Relaxed structures: Pnma CaMnO3(010) on Fm-3m Mg2Si(111)

3 cells of CaMnO3(010) on 5 of Mg2Si(111), with [101] along [1-21]; the film is strained by +4.1% and +0.1% in the plane and −1.5% along its normal. The learned potential PET-MAD placed the film on the substrate, for up to three pairs of terminations. DFT then relaxed up to 6 Å on each side of the interface, with the rest of the substrate held and the rest of the film rigid, and the same atoms of each slab alone.

The strained slab of Pnma CaMnO3(010) alone (36 Ca, 36 Mn and 108 O atoms), relaxed in r2SCAN+rVV10:
180
Lattice="0 7.7426 0 -11.1754 -3.8713 0 0 0 33.6" pbc="T T F"
O -5.842 -0.342 6.718
O -9.567 3.529 6.718
O -2.117 3.529 6.718
O -7.895 -2.101 6.833
O -4.17 1.77 6.833
O -0.445 5.642 6.833
Mn -7.575 -0.071 7.114
Mn -4.003 0.06 7.102
Mn -3.85 3.801 7.114
Mn -7.728 3.931 7.102
Mn -0.278 3.931 7.102
Mn -0.125 7.672 7.114
O -9.617 -0.019 7.215
O -2.167 -0.019 7.215
O -7.56 1.694 7.238
O -0.109 1.694 7.238
O -5.892 3.852 7.215
O -3.834 5.566 7.238
Ca -9.497 -1.859 8.719
Ca -9.422 1.868 8.66
Ca -1.972 1.868 8.66
Ca -5.771 2.012 8.719
Ca -5.697 5.739 8.66
Ca -2.046 5.883 8.719
O -7.454 -0.462 8.842
O -4.395 0.056 8.835
O -3.729 3.41 8.842
O -8.12 3.927 8.835
O -0.67 3.927 8.835
O -0.004 7.281 8.842
O -9.6 0.125 10.302
O -2.15 0.125 10.302
O -5.875 3.997 10.302
O -7.486 1.791 10.383
O -0.036 1.791 10.383
O -3.761 5.663 10.383
Mn -7.722 -0.088 10.658
Mn -4.01 -0.094 10.666
Mn -0.272 -0.088 10.658
Mn -7.735 3.777 10.666
Mn -3.997 3.784 10.658
Mn -0.284 3.777 10.666
O -7.969 -2.069 10.901
O -4.244 1.802 10.901
O -0.519 5.673 10.901
O -5.867 -0.36 10.98
O -9.592 3.511 10.98
O -2.142 3.511 10.98
Ca -9.711 -2.209 12.462
O -11.111 -0.32 12.462
O -3.661 -0.32 12.462
O -7.989 0.193 12.462
O -0.539 0.193 12.462
Ca -9.738 1.717 12.463
Ca -5.985 1.662 12.462
Ca -2.287 1.717 12.463
O -7.386 3.551 12.462
O -4.264 4.064 12.462
Ca -2.26 5.534 12.462
Ca -6.013 5.589 12.463
O -7.959 -2.045 14.037
O -5.88 -0.35 13.982
O -4.234 1.826 14.037
O -9.605 3.521 13.982
O -2.155 3.521 13.982
O -0.509 5.697 14.037
Mn -7.737 -0.1 14.287
Mn -4.012 -0.101 14.286
Mn -0.286 -0.1 14.287
Mn -7.737 3.77 14.286
Mn -4.012 3.772 14.287
Mn -0.287 3.77 14.286
O -7.517 1.842 14.536
O -0.067 1.842 14.536
O -3.792 5.713 14.536
O -9.594 0.149 14.591
O -2.144 0.149 14.591
O -5.869 4.02 14.591
Ca -9.489 -1.865 16.11
Ca -5.739 -1.921 16.11
O -7.485 -0.395 16.11
O -4.361 0.117 16.11
Ca -9.464 1.95 16.11
Ca -5.763 2.006 16.11
Ca -2.014 1.95 16.11
O -3.76 3.477 16.11
O -8.086 3.988 16.11
O -0.636 3.988 16.11
Ca -2.038 5.877 16.11
O -0.035 7.348 16.11
O -9.595 0.147 17.629
O -2.144 0.147 17.629
O -5.869 4.018 17.629
O -7.517 1.842 17.683
O -0.066 1.842 17.683
O -3.791 5.713 17.683
Mn -7.737 -0.099 17.933
Mn -4.013 -0.101 17.934
Mn -0.286 -0.099 17.933
Mn -7.738 3.77 17.934
Mn -4.011 3.772 17.933
Mn -0.287 3.77 17.934
O -7.959 -2.046 18.184
O -5.879 -0.351 18.238
O -4.234 1.826 18.184
O -9.604 3.52 18.238
O -2.154 3.52 18.238
O -0.509 5.697 18.184
Ca -9.711 -2.209 19.757
O -11.111 -0.32 19.758
O -3.661 -0.32 19.758
O -7.989 0.193 19.757
O -0.539 0.193 19.757
Ca -9.738 1.717 19.759
Ca -5.985 1.662 19.757
Ca -2.287 1.717 19.759
O -7.386 3.551 19.758
O -4.264 4.064 19.757
Ca -2.26 5.534 19.757
Ca -6.013 5.589 19.759
O -7.959 -2.045 21.332
O -5.88 -0.35 21.277
O -4.234 1.826 21.332
O -9.605 3.521 21.277
O -2.155 3.521 21.277
O -0.509 5.697 21.332
Mn -7.737 -0.1 21.582
Mn -4.012 -0.101 21.581
Mn -0.286 -0.1 21.582
Mn -7.737 3.77 21.581
Mn -4.012 3.772 21.582
Mn -0.287 3.77 21.581
O -7.517 1.842 21.831
O -0.067 1.842 21.831
O -3.792 5.713 21.831
O -9.594 0.149 21.886
O -2.144 0.149 21.886
O -5.869 4.02 21.886
Ca -9.487 -1.889 23.396
Ca -5.736 -1.928 23.393
O -7.501 -0.401 23.412
O -4.352 0.096 23.412
Ca -9.461 1.943 23.393
Ca -2.011 1.943 23.393
Ca -5.762 1.983 23.396
O -3.776 3.471 23.412
O -8.077 3.967 23.412
O -0.626 3.967 23.412
Ca -2.037 5.854 23.396
O -0.051 7.342 23.412
O -9.604 0.165 24.956
O -2.154 0.165 24.956
O -7.497 1.834 25.009
O -0.046 1.835 25.009
O -5.879 4.036 24.956
O -3.771 5.706 25.009
Mn -7.738 -0.118 25.273
Mn -4.025 -0.103 25.271
Mn -7.75 3.768 25.271
Mn -4.013 3.753 25.273
Mn -0.3 3.768 25.271
Mn -0.288 7.625 25.273
O -7.992 -2.031 25.463
O -5.875 -0.367 25.503
O -4.267 1.84 25.463
O -9.6 3.504 25.503
O -2.15 3.504 25.503
O -0.542 5.711 25.463
Ca -9.796 -2.116 26.909
Ca -9.666 1.625 26.88
Ca -2.216 1.625 26.88
Ca -6.071 1.756 26.909
Ca -5.941 5.497 26.88
Ca -2.346 5.627 26.909
O -3.757 -0.241 27.086
O -7.897 0.142 27.088
O -0.447 0.142 27.088
O -7.482 3.63 27.086
O -0.032 3.63 27.086
O -4.172 4.013 27.088

The interface (36 Ca, 70 Mg, 36 Mn, 108 O and 35 Si atoms), relaxed in r2SCAN+rVV10:
285
Lattice="0 7.7426 0 -11.1754 -3.8713 0 0 0 60.48" pbc="T T F"
Mg -6.705 -1.288 7.182
Mg -8.94 2.584 7.182
Mg -4.47 2.584 7.182
Mg 0 2.583 7.182
Mg -2.235 6.455 7.182
Si -8.94 0.001 7.861
Si -4.47 0.001 7.861
Si 0 0.001 7.861
Si -6.705 3.872 7.861
Si -2.235 3.872 7.861
Mg -8.939 -2.58 8.851
Mg -11.174 1.291 8.851
Mg -6.704 1.291 8.851
Mg -2.234 1.291 8.851
Mg -4.469 5.163 8.851
Mg -8.939 0 10.631
Mg -4.469 0 10.631
Mg 0.001 0 10.631
Mg -6.704 3.872 10.631
Mg -2.234 3.872 10.631
Si -8.94 -2.58 11.564
Si -6.705 1.291 11.564
Si -2.235 1.291 11.564
Si -4.47 5.162 11.564
Si 0.001 5.162 11.564
Mg -6.705 -1.29 12.46
Mg -8.94 2.581 12.46
Mg -4.47 2.581 12.46
Mg 0 2.581 12.46
Mg -2.235 6.452 12.46
Mg -8.94 -2.581 14.284
Mg -6.705 1.29 14.284
Mg -2.235 1.29 14.284
Mg -4.47 5.162 14.284
Mg 0 5.162 14.284
Si -6.705 -1.29 15.197
Si -8.94 2.581 15.197
Si -4.47 2.581 15.197
Si 0 2.581 15.197
Si -2.235 6.452 15.197
Mg -8.94 0 16.109
Mg -4.47 0 16.109
Mg 0 0 16.109
Mg -6.705 3.871 16.109
Mg -2.235 3.871 16.109
Mg -6.705 -1.29 17.934
Mg -8.94 2.581 17.934
Mg -4.47 2.581 17.934
Mg 0 2.581 17.934
Mg -2.235 6.452 17.934
Si -8.94 0 18.847
Si -4.47 0 18.847
Si 0 0 18.847
Si -6.705 3.871 18.847
Si -2.235 3.871 18.847
Mg -8.94 -2.581 19.759
Mg -6.705 1.29 19.759
Mg -2.235 1.29 19.759
Mg -4.47 5.162 19.759
Mg 0 5.162 19.759
Mg -8.94 0 21.584
Mg -4.47 0 21.584
Mg 0 0 21.584
Mg -6.705 3.871 21.584
Mg -2.235 3.871 21.584
Si -8.94 -2.581 22.497
Si -6.705 1.29 22.497
Si -2.235 1.29 22.497
Si -4.47 5.162 22.497
Si 0 5.162 22.497
Mg -6.705 -1.29 23.409
Mg -8.94 2.581 23.409
Mg -4.47 2.581 23.409
Mg 0 2.581 23.409
Mg -2.235 6.452 23.409
Mg -8.94 -2.581 25.234
Mg -6.705 1.29 25.234
Mg -2.235 1.29 25.234
Mg -4.47 5.162 25.234
Mg 0 5.162 25.234
Si -6.718 -1.287 26.088
Si -8.947 2.588 26.133
Si -4.455 2.587 26.092
Si -0.006 2.573 26.141
Si -2.233 6.467 26.15
Mg -4.485 0.007 27.048
Mg -6.694 3.871 27.025
Mg -8.971 0.001 27.071
Mg -0.002 0.015 27.146
Mg -2.207 3.89 27.089
Mg -6.686 -1.271 28.794
Mg -4.478 2.599 28.801
Mg -8.953 2.658 28.882
Mg -2.206 6.544 28.933
Mg -11.171 -1.344 29
Si -8.962 -0.016 29.745
Si -4.611 0.049 29.74
Si -6.58 3.888 29.7
Si -2.209 3.896 29.774
Si -11.149 -3.823 29.946
Mg -11.152 1.358 30.731
Mg -4.294 5.278 30.715
Mg -8.458 -2.439 30.836
Mg -7.002 1.44 30.759
Mg -2.67 1.468 30.827
O -7.632 -2.615 32.625
O -7.59 1.633 32.618
O -4.147 5.439 32.636
O -11.022 1.305 32.665
O -3.352 1.315 32.658
O -0.278 1.713 32.789
Ca -5.371 -0.322 32.94
Ca -9.316 -0.294 33.002
Ca -1.689 -0.291 33.037
Ca -9.262 3.274 33.016
Ca -1.752 3.517 32.982
Ca -5.764 3.617 33.008
O -5.557 1.686 34.206
O -1.916 5.554 34.23
O -7.242 -0.447 34.277
O -3.562 3.43 34.342
O -9.378 -2.064 34.408
O -11.004 3.442 34.396
Mn -7.561 -2.349 34.548
Mn -7.414 1.457 34.549
Mn -3.706 1.537 34.548
Mn -3.78 5.351 34.536
Mn -0.035 1.54 34.583
Mn -0.054 5.372 34.59
O -3.933 -0.448 34.717
O -9.323 1.297 34.742
O -7.674 3.433 34.728
O -0.262 3.466 34.819
O -5.661 5.146 34.771
O -1.88 1.278 34.898
O -10.871 -2.555 36.44
O -7.703 -2.072 36.391
Ca -5.715 -0.601 36.42
O -7.129 1.302 36.369
O -4.021 1.779 36.38
Ca -9.462 3.306 36.446
Ca -5.761 3.352 36.443
O -3.445 5.192 36.37
O -0.278 5.665 36.39
Ca -9.49 -0.548 36.462
Ca -2.043 -0.53 36.461
Ca -2.021 3.291 36.466
O -9.349 1.262 37.92
O -1.898 1.262 37.92
O -5.623 5.133 37.92
O -3.978 -0.433 37.974
O -7.703 3.438 37.974
O -0.253 3.438 37.974
Mn -7.48 -2.359 38.224
Mn -7.481 1.511 38.223
Mn -3.755 1.512 38.224
Mn -0.031 1.511 38.223
Mn -3.756 5.382 38.223
Mn -0.03 5.383 38.224
O -9.338 -2.111 38.528
O -7.261 -0.418 38.474
O -5.613 1.76 38.528
O -10.986 3.454 38.474
O -3.536 3.454 38.474
O -1.888 5.632 38.528
Ca -9.207 -0.309 40.048
Ca -5.507 -0.254 40.047
Ca -1.757 -0.309 40.048
O -10.954 1.217 40.048
O -3.503 1.217 40.048
O -7.83 1.729 40.047
O -0.379 1.729 40.047
Ca -9.232 3.618 40.047
Ca -5.482 3.562 40.048
Ca -1.782 3.618 40.047
O -7.229 5.089 40.048
O -4.104 5.6 40.047
O -9.338 -2.113 41.567
O -7.26 -0.418 41.621
O -5.613 1.759 41.567
O -10.985 3.453 41.621
O -3.535 3.453 41.621
O -1.888 5.63 41.567
Mn -7.48 -2.359 41.871
Mn -7.481 1.511 41.872
Mn -3.755 1.513 41.871
Mn -0.031 1.511 41.872
Mn -3.756 5.382 41.872
Mn -0.03 5.384 41.871
O -3.978 -0.434 42.122
O -7.703 3.438 42.122
O -0.253 3.438 42.122
O -9.348 1.261 42.176
O -1.898 1.261 42.176
O -5.623 5.132 42.176
O -10.855 -2.58 43.695
O -7.732 -2.067 43.695
Ca -5.729 -0.597 43.695
Ca -9.481 -0.542 43.696
Ca -2.031 -0.542 43.696
O -7.13 1.291 43.695
O -4.007 1.805 43.695
Ca -9.454 3.274 43.695
Ca -5.756 3.329 43.696
Ca -2.004 3.274 43.695
O -3.405 5.163 43.695
O -0.282 5.676 43.695
O -9.349 1.262 45.215
O -1.898 1.262 45.215
O -5.623 5.133 45.215
O -3.978 -0.433 45.27
O -7.703 3.438 45.27
O -0.253 3.438 45.27
Mn -7.48 -2.359 45.52
Mn -7.481 1.511 45.519
Mn -3.755 1.512 45.52
Mn -0.031 1.511 45.519
Mn -3.756 5.382 45.519
Mn -0.03 5.383 45.52
O -9.338 -2.111 45.824
O -7.261 -0.418 45.769
O -5.613 1.76 45.824
O -10.986 3.454 45.769
O -3.536 3.454 45.769
O -1.888 5.632 45.824
Ca -9.207 -0.309 47.343
Ca -5.507 -0.254 47.343
Ca -1.757 -0.309 47.343
O -10.954 1.217 47.343
O -3.503 1.217 47.343
O -7.83 1.729 47.343
O -0.379 1.729 47.343
Ca -9.232 3.618 47.343
Ca -5.482 3.562 47.343
Ca -1.782 3.618 47.343
O -7.229 5.089 47.343
O -4.104 5.6 47.343
O -9.379 -2.098 48.796
O -7.26 -0.437 48.824
O -5.654 1.773 48.796
O -10.985 3.435 48.824
O -3.535 3.435 48.824
O -1.929 5.644 48.796
Mn -11.161 -2.458 49.161
Mn -7.544 -2.299 49.172
Mn -7.436 1.413 49.161
Mn -3.818 1.572 49.172
Mn -3.711 5.285 49.161
Mn -0.093 5.444 49.172
O -3.979 -0.285 49.506
O -9.278 1.324 49.545
O -1.827 1.324 49.545
O -7.705 3.586 49.506
O -0.254 3.586 49.506
O -5.553 5.195 49.545
O -10.643 -2.623 50.98
O -7.77 -1.737 50.978
O -6.918 1.249 50.98
O -4.045 2.135 50.978
O -3.193 5.12 50.98
O -0.32 6.006 50.978
Ca -5.585 -0.778 51.128
Ca -9.72 -0.353 51.14
Ca -2.27 -0.353 51.14
Ca -9.31 3.093 51.128
Ca -1.859 3.093 51.128
Ca -5.995 3.518 51.14
O -4.024 0.012 52.654
O -9.021 1.312 52.656
O -1.571 1.312 52.656
O -7.749 3.883 52.654
O -0.299 3.883 52.654
O -5.296 5.183 52.656
Mn -11.075 -2.818 52.759
Mn -7.93 -2.175 52.751
Mn -7.35 1.054 52.759
Mn -4.204 1.696 52.751
Mn -3.625 4.925 52.759
Mn -0.479 5.567 52.751
O -9.641 -1.903 53.296
O -7.1 -0.665 53.262
O -5.916 1.969 53.296
O -10.825 3.206 53.262
O -3.375 3.206 53.262
O -2.191 5.84 53.296

The strained slab of Pnma CaMnO3(010) alone (36 Ca, 36 Mn and 108 O atoms), relaxed in r2SCAN+rVV10:
180
Lattice="0 7.7426 0 -11.1754 -3.8713 0 0 0 33.6" pbc="T T F"
O -11.047 1.265 6.51
O -3.598 1.266 6.51
O -7.754 1.658 6.514
O -0.304 1.659 6.513
O -7.322 5.136 6.51
O -4.029 5.53 6.513
Ca -5.425 -0.342 6.73
Ca -9.15 3.529 6.73
Ca -1.7 3.53 6.73
Ca -9.277 -0.208 6.763
Ca -1.827 -0.208 6.763
Ca -5.552 3.663 6.763
O -9.347 -2.088 8.069
O -7.226 -0.424 8.123
O -5.622 1.784 8.069
O -10.951 3.448 8.123
O -3.501 3.448 8.123
O -1.897 5.655 8.069
Mn -7.485 -2.343 8.324
Mn -7.476 1.521 8.327
Mn -3.76 1.528 8.324
Mn -0.026 1.521 8.327
Mn -3.751 5.392 8.327
Mn -0.035 5.4 8.324
O -4.008 -0.423 8.578
O -9.345 1.244 8.628
O -1.895 1.244 8.628
O -7.733 3.448 8.578
O -0.283 3.449 8.578
O -5.62 5.115 8.629
O -10.875 -2.547 10.201
O -7.723 -2.067 10.201
Ca -5.748 -0.577 10.226
Ca -9.495 -0.537 10.233
Ca -2.045 -0.537 10.233
O -7.149 1.324 10.201
O -3.998 1.804 10.201
Ca -9.473 3.295 10.226
Ca -5.77 3.334 10.233
Ca -2.023 3.295 10.226
O -3.424 5.196 10.201
O -0.273 5.676 10.201
O -9.352 1.267 11.714
O -1.902 1.267 11.714
O -5.627 5.138 11.714
O -3.981 -0.428 11.768
O -7.707 3.444 11.768
O -0.256 3.444 11.768
Mn -7.484 -2.353 12.018
Mn -7.485 1.517 12.017
Mn -3.759 1.518 12.018
Mn -0.034 1.516 12.017
Mn -3.76 5.388 12.017
Mn -0.034 5.389 12.018
O -9.342 -2.105 12.322
O -7.264 -0.412 12.268
O -5.616 1.766 12.322
O -10.99 3.459 12.268
O -3.539 3.459 12.268
O -1.891 5.637 12.322
Ca -9.211 -0.303 13.842
Ca -1.761 -0.303 13.842
Ca -5.511 -0.248 13.841
O -10.957 1.223 13.842
O -3.507 1.223 13.842
O -7.833 1.734 13.841
O -0.383 1.734 13.841
Ca -9.236 3.624 13.841
Ca -5.486 3.568 13.842
Ca -1.786 3.623 13.841
O -7.232 5.094 13.842
O -4.108 5.606 13.841
O -9.342 -2.107 15.361
O -7.264 -0.412 15.415
O -5.617 1.764 15.361
O -10.989 3.459 15.415
O -3.539 3.459 15.415
O -1.891 5.636 15.361
Mn -7.484 -2.353 15.665
Mn -7.485 1.517 15.666
Mn -3.759 1.518 15.665
Mn -0.035 1.516 15.666
Mn -3.76 5.388 15.666
Mn -0.033 5.39 15.665
O -3.981 -0.428 15.916
O -7.706 3.443 15.916
O -0.256 3.443 15.916
O -9.351 1.267 15.97
O -1.901 1.267 15.97
O -5.626 5.138 15.97
O -10.859 -2.574 17.489
O -7.736 -2.061 17.489
Ca -5.733 -0.591 17.489
Ca -9.485 -0.537 17.49
Ca -2.034 -0.536 17.49
O -7.134 1.297 17.489
O -4.011 1.81 17.489
Ca -9.458 3.28 17.489
Ca -5.76 3.335 17.49
Ca -2.008 3.28 17.489
O -3.408 5.168 17.489
O -0.286 5.682 17.489
O -9.352 1.267 19.009
O -1.902 1.267 19.009
O -5.627 5.138 19.009
O -3.981 -0.428 19.064
O -7.707 3.444 19.064
O -0.256 3.444 19.064
Mn -7.484 -2.353 19.314
Mn -7.485 1.517 19.312
Mn -3.759 1.518 19.314
Mn -0.034 1.516 19.312
Mn -3.76 5.388 19.312
Mn -0.034 5.389 19.314
O -9.342 -2.105 19.618
O -7.264 -0.412 19.563
O -5.616 1.766 19.618
O -10.99 3.459 19.563
O -3.539 3.459 19.563
O -1.891 5.637 19.618
Ca -9.211 -0.303 21.137
Ca -1.761 -0.303 21.137
Ca -5.511 -0.248 21.137
O -10.957 1.223 21.137
O -3.507 1.223 21.137
O -7.833 1.734 21.137
O -0.383 1.734 21.137
Ca -9.236 3.624 21.137
Ca -5.486 3.568 21.137
Ca -1.786 3.623 21.137
O -7.232 5.094 21.137
O -4.108 5.606 21.137
O -9.382 -2.093 22.59
O -7.263 -0.431 22.618
O -5.657 1.779 22.59
O -10.989 3.44 22.618
O -3.538 3.44 22.618
O -1.932 5.65 22.59
Mn -11.165 -2.452 22.955
Mn -7.547 -2.293 22.966
Mn -7.44 1.419 22.955
Mn -3.822 1.578 22.966
Mn -3.715 5.29 22.955
Mn -0.097 5.449 22.966
O -3.983 -0.279 23.3
O -9.281 1.329 23.338
O -1.831 1.329 23.338
O -7.708 3.592 23.3
O -0.258 3.592 23.3
O -5.556 5.201 23.338
O -10.647 -2.617 24.774
O -7.774 -1.731 24.772
O -6.922 1.254 24.774
O -4.049 2.14 24.772
O -3.196 5.126 24.774
O -0.324 6.012 24.772
Ca -5.588 -0.772 24.922
Ca -9.724 -0.347 24.933
Ca -2.274 -0.347 24.933
Ca -9.313 3.099 24.922
Ca -1.863 3.099 24.922
Ca -5.999 3.524 24.933
O -4.027 0.017 26.448
O -7.753 3.889 26.448
O -0.302 3.889 26.448
Mn -7.933 -2.17 26.545
O -9.025 1.317 26.45
O -1.575 1.317 26.45
Mn -4.208 1.702 26.545
O -5.3 5.189 26.45
Mn -0.483 5.573 26.545
Mn -11.079 -2.812 26.553
Mn -7.353 1.059 26.553
Mn -3.628 4.931 26.553
O -9.645 -1.897 27.09
O -7.103 -0.659 27.056
O -5.92 1.974 27.09
O -10.829 3.212 27.056
O -3.378 3.212 27.056
O -2.194 5.846 27.09
